Relaxed structures: Zr3ZnP

In Zr3ZnP, a fraction x of the Zr atoms was replaced by Hf. Every composition used one cell of 10 atoms with 6 of these sites, and the atoms and the lattice relaxed.

Zr3ZnP (Cmcm), relaxed in GAM (VASP) (doubtful: it relaxed to a cell whose proportions differ from the given one's by over 8%):
{"group": "Cmcm", "cell": {"a": 3.714, "b": 11.154, "c": 9.657}, "sites": [["P", "4a", 0, 0, 0], ["Zn", "4c", 0, 0.2407, 0.25], ["Zr", "4c", 0, 0.0587, 0.75], ["Zr", "8f", 0, 0.3583, 0.5568]]}

Zr3ZnP (Cmcm), relaxed in rVV10+SOC (our DFT code):
{"group": "Cmcm", "cell": {"a": 3.873, "b": 10.793, "c": 9.718}, "sites": [["P", "4a", 0, 0, 0], ["Zn", "4c", 0, 0.2418, 0.25], ["Zr", "4c", 0, 0.0662, 0.75], ["Zr", "8f", 0, 0.3545, 0.5648]]}

HfZr2ZnP (Cmc21), relaxed in GAM (VASP) (doubtful: it relaxed to a cell whose proportions differ from the given one's by over 8%):
{"group": "Cmc2_1", "cell": {"a": 3.684, "b": 11.107, "c": 9.625}, "sites": [["Hf", "4a", 0, 0.3576, 0.9428], ["P", "4a", 0, 0.0019, 0.4999], ["Zn", "4a", 0, 0.2403, 0.2506], ["Zr", "4a", 0, 0.0584, 0.7506], ["Zr", "4a", 0, 0.3583, 0.5561]]}

HfZr2ZnP (Cmc21), relaxed in rVV10+SOC (our DFT code) (doubtful: it relaxed to a cell whose proportions differ from the given one's by over 8%):
{"group": "Cmc2_1", "cell": {"a": 3.702, "b": 11.223, "c": 9.723}, "sites": [["Hf", "4a", 0, 0.3542, 0.9352], ["P", "4a", 0, 0.0027, 0.5003], ["Zn", "4a", 0, 0.2462, 0.2504], ["Zr", "4a", 0, 0.0617, 0.7513], ["Zr", "4a", 0, 0.3558, 0.5628]]}

Hf2ZrZnP (Cmc21), relaxed in GAM (VASP) (doubtful: it relaxed to a cell whose proportions differ from the given one's by over 8%):
{"group": "Cmc2_1", "cell": {"a": 3.694, "b": 11.005, "c": 9.538}, "sites": [["Hf", "4a", 0, 0.0579, 0.7491], ["Hf", "4a", 0, 0.3577, 0.5584], ["P", "4a", 0, 0.0021, 0.9998], ["Zn", "4a", 0, 0.2423, 0.2497], ["Zr", "4a", 0, 0.3587, 0.943]]}

Hf5ZrZn2P2 (Cm), relaxed in GAM (VASP) (doubtful: it relaxed to a cell whose proportions differ from the given one's by over 8%):
{"group": "Cm", "cell": {"a": 10.972, "b": 3.684, "c": 9.519, "beta": 90.02}, "sites": [["Hf", "2a", 0.0579, 0, 0.7497], ["Hf", "2a", 0.1423, 0.5, 0.0566], ["Hf", "2a", 0.358, 0, 0.5596], ["Hf", "2a", 0.3588, 0, 0.9428], ["Hf", "2a", 0.442, 0.5, 0.2489], ["P", "2a", 0.0006, 0, 0.9995], ["P", "2a", 0.4983, 0.5, 0.4998], ["Zn", "2a", 0.2419, 0, 0.2484], ["Zn", "2a", 0.2582, 0.5, 0.7515], ["Zr", "2a", 0.1421, 0.5, 0.4431]]}

Hf3ZnP (Cmcm), relaxed in GAM (VASP) (doubtful: it relaxed to a cell whose proportions differ from the given one's by over 8%):
{"group": "Cmcm", "cell": {"a": 3.669, "b": 10.953, "c": 9.501}, "sites": [["Hf", "4c", 0, 0.0577, 0.75], ["Hf", "8f", 0, 0.3579, 0.5573], ["P", "4a", 0, 0, 0], ["Zn", "4c", 0, 0.2417, 0.25]]}
